Relaxed structures: BaTl2Cr2O8

One point defect at a time was put into BaTl2Cr2O8: O vacancy (2-fold site); Tl-on-Cr antisite; Ba interstitial. The perfect cell has 26 atoms. Its lattice was held, and the atoms relaxed.

BaTl2Cr2O8 (R-3m), relaxed in r2SCAN:
{"group": "R-3m", "cell": {"a": 5.758, "c": 22.204}, "sites": [["Ba", "3a", 0, 0, 0], ["Cr", "6c", 0, 0, 0.403], ["O", "6c", 0, 0, 0.3293], ["O", "18h", 0.0221, 0.511, 0.2391], ["Tl", "6c", 0, 0, 0.2007]]}

BaTl2Cr2O8 (R-3m), relaxed in PBEsol:
{"group": "R-3m", "cell": {"a": 5.708, "c": 22.004}, "sites": [["Ba", "3a", 0, 0, 0], ["Cr", "6c", 0, 0, 0.4029], ["O", "6c", 0, 0, 0.3284], ["O", "18h", 0.0187, 0.5093, 0.2389], ["Tl", "6c", 0, 0, 0.2006]]}

BaTl2Cr2O8 (R-3m), relaxed in r2SCAN+rVV10:
{"group": "R-3m", "cell": {"a": 5.7, "c": 22.016}, "sites": [["Ba", "3a", 0, 0, 0], ["Cr", "6c", 0, 0, 0.4037], ["O", "6c", 0, 0, 0.3293], ["O", "18h", 0.0194, 0.5097, 0.2381], ["Tl", "6c", 0, 0, 0.2001]]}

A neutral O vacancy (2-fold site) in BaTl2Cr2O8 (R-3m), 26-atom cell, spin-polarized, relaxed in r2SCAN:
25
Lattice="-2.8788 4.9863 0 2.8788 4.9863 0 2.8788 1.6621 -14.8025" pbc="T T T"
Ba 5.649 6.711 -14.78
O 3.017 8.231 -14.729
Cr 2.858 4.999 -13.234
O 1.487 5.79 -12.789
O 2.816 3.466 -12.636
O 4.164 5.801 -12.636
Tl 2.932 8.28 -11.805
Tl -0.044 6.674 -10.299
O 1.167 4.369 -9.556
O 2.557 6.777 -9.556
Cr 2.577 5.161 -9.026
O 3.338 4.721 -7.631
O 0.338 6.453 -7.422
Ba 2.779 8.368 -7.373
Cr 0.094 6.594 -5.807
O 1.578 2.413 -5.474
O 0.02 5.078 -5.173
O 1.369 7.416 -5.173
Tl 2.96 4.939 -4.425
Tl 0.048 3.297 -2.905
O 1.343 5.873 -2.18
O -1.349 5.873 -2.053
O -0.003 8.205 -2.053
Cr 0.025 6.634 -1.555
O 0.106 3.263 -0.065

A neutral O vacancy (2-fold site) in BaTl2Cr2O8 (R-3m), 26-atom cell, spin-polarized, relaxed in PBEsol:
25
Lattice="-2.8538 4.943 0 2.8538 4.943 0 2.8538 1.6477 -14.6693" pbc="T T T"
Ba 5.549 6.682 -14.641
O 3.036 8.133 -14.579
Cr 2.83 4.957 -13.112
O 1.448 5.755 -12.708
O 2.774 3.428 -12.493
O 4.126 5.77 -12.493
Tl 2.89 8.217 -11.707
Tl -0.07 6.631 -10.202
O 1.163 4.315 -9.476
O 2.552 6.721 -9.476
Cr 2.567 5.108 -8.951
O 3.313 4.678 -7.552
O 0.356 6.385 -7.38
Ba 2.749 8.299 -7.305
Cr 0.101 6.533 -5.764
O 1.555 2.398 -5.438
O 0.021 5.014 -5.126
O 1.376 7.36 -5.126
Tl 2.944 4.891 -4.379
Tl 0.053 3.265 -2.872
O 1.331 5.822 -2.193
O -1.363 5.821 -2.02
O -0.015 8.156 -2.02
Cr 0.022 6.578 -1.537
O 0.153 3.207 -0.073

A neutral O vacancy (2-fold site) in BaTl2Cr2O8 (R-3m), 26-atom cell, spin-polarized, relaxed in r2SCAN+rVV10:
25
Lattice="-2.85 4.9363 0 2.85 4.9363 0 2.85 1.6454 -14.6774" pbc="T T T"
Ba 5.618 6.629 -14.658
O 2.945 8.172 -14.597
Cr 2.814 4.957 -13.106
O 1.454 5.742 -12.621
O 2.786 3.42 -12.521
O 4.132 5.75 -12.521
Tl 2.872 8.214 -11.707
Tl -0.056 6.614 -10.219
O 1.184 4.3 -9.495
O 2.568 6.697 -9.495
Cr 2.593 5.085 -8.964
O 3.299 4.677 -7.529
O 0.317 6.399 -7.371
Ba 2.779 8.268 -7.317
Cr 0.096 6.526 -5.752
O 1.557 2.392 -5.386
O 0.032 5.009 -5.126
O 1.378 7.34 -5.126
Tl 2.928 4.891 -4.4
Tl 0.046 3.264 -2.9
O 1.341 5.807 -2.157
O -1.347 5.808 -2.069
O -0.003 8.135 -2.069
Cr 0.018 6.572 -1.553
O 0.051 3.262 -0.066

A neutral Tl-on-Cr antisite in BaTl2Cr2O8 (R-3m), 26-atom cell, spin-polarized, relaxed in r2SCAN:
26
Lattice="-2.8788 4.9863 0 2.8788 4.9863 0 2.8788 1.6621 -14.8025" pbc="T T T"
Ba 0 6.648 -14.593
O 2.879 8.311 -14.546
Tl 2.879 4.986 -13.064
O 2.879 3.13 -12.09
O 1.271 5.915 -12.09
O 4.487 5.915 -12.09
Tl 2.879 8.311 -11.86
Tl 0 6.648 -10.466
O 1.531 4.208 -9.616
O 2.879 6.542 -9.616
O 1.348 9.195 -9.616
Cr 2.879 4.986 -9.078
O 0 6.648 -7.992
Ba 2.879 8.311 -7.622
O 2.879 4.986 -7.445
Cr 0 6.648 -6.291
O 1.565 2.421 -5.7
O 0 5.131 -5.7
O 1.314 7.407 -5.7
Tl 2.879 4.986 -4.511
Tl 0 3.324 -2.6
O -1.34 5.875 -1.953
O 1.34 5.875 -1.953
O 0 8.195 -1.953
Cr 0 6.648 -1.399
O 0 3.324 -0.289

A neutral Tl-on-Cr antisite in BaTl2Cr2O8 (R-3m), 26-atom cell, spin-polarized, relaxed in r2SCAN+rVV10:
26
Lattice="-2.85 4.9363 0 2.85 4.9363 0 2.85 1.6454 -14.6774" pbc="T T T"
Ba 0 6.582 -14.489
O 2.85 8.227 -14.455
Tl 2.85 4.936 -13.004
O 2.85 3.105 -11.99
O 1.264 5.852 -11.99
O 4.436 5.852 -11.99
Tl 2.85 8.227 -11.766
Tl 0 6.582 -10.36
O 1.502 4.158 -9.538
O 2.85 6.492 -9.538
O 1.347 9.095 -9.538
Cr 2.85 4.936 -9
O 0 6.582 -7.867
Ba 2.85 8.227 -7.52
O 2.85 4.936 -7.366
Cr 0 6.582 -6.165
O 1.536 2.404 -5.573
O 0 5.065 -5.573
O 1.314 7.34 -5.573
Tl 2.85 4.936 -4.423
Tl 0 3.291 -2.67
O -1.338 5.809 -1.992
O 1.338 5.809 -1.992
O 0 8.127 -1.992
Cr 0 6.582 -1.434
O 0 3.291 -0.349

A neutral Ba interstitial in BaTl2Cr2O8 (R-3m), 26-atom cell, spin-polarized, relaxed in r2SCAN:
{"group": "R-3m", "cell": {"a": 5.758, "c": 44.408}, "sites": [["Ba", "3a", 0, 0, 0], ["Ba", "6c", 0, 0, 0.2428], ["Cr", "6c", 0, 0, 0.0642], ["Cr", "6c", 0, 0, 0.456], ["O", "6c", 0, 0, 0.1009], ["O", "6c", 0, 0, 0.4186], ["O", "18h", 0.0244, 0.5122, 0.6189], ["O", "18h", 0.0257, 0.5129, 0.135], ["Tl", "6c", 0, 0, 0.1548], ["Tl", "6c", 0, 0, 0.3666]]}

A neutral Ba interstitial in BaTl2Cr2O8 (R-3m), 26-atom cell, spin-polarized, relaxed in PBEsol:
{"group": "R-3m", "cell": {"a": 5.708, "c": 44.008}, "sites": [["Ba", "3b", 0, 0, 0.5], ["Ba", "6c", 0, 0, 0.2574], ["Cr", "6c", 0, 0, 0.0442], ["Cr", "6c", 0, 0, 0.4358], ["O", "6c", 0, 0, 0.082], ["O", "6c", 0, 0, 0.3989], ["O", "18h", 0.0218, 0.5109, 0.635], ["O", "18h", 0.0227, 0.5113, 0.1191], ["Tl", "6c", 0, 0, 0.1339], ["Tl", "6c", 0, 0, 0.3449]]}

A neutral Ba interstitial in BaTl2Cr2O8 (R-3m), 26-atom cell, spin-polarized, relaxed in r2SCAN+rVV10:
{"group": "R-3m", "cell": {"a": 5.7, "c": 44.032}, "sites": [["Ba", "3a", 0, 0, 0], ["Ba", "6c", 0, 0, 0.2427], ["Cr", "6c", 0, 0, 0.0642], ["Cr", "6c", 0, 0, 0.4561], ["O", "6c", 0, 0, 0.1011], ["O", "6c", 0, 0, 0.4184], ["O", "18h", 0.0216, 0.5108, 0.6191], ["O", "18h", 0.0235, 0.5117, 0.1354], ["Tl", "6c", 0, 0, 0.1548], ["Tl", "6c", 0, 0, 0.3659]]}
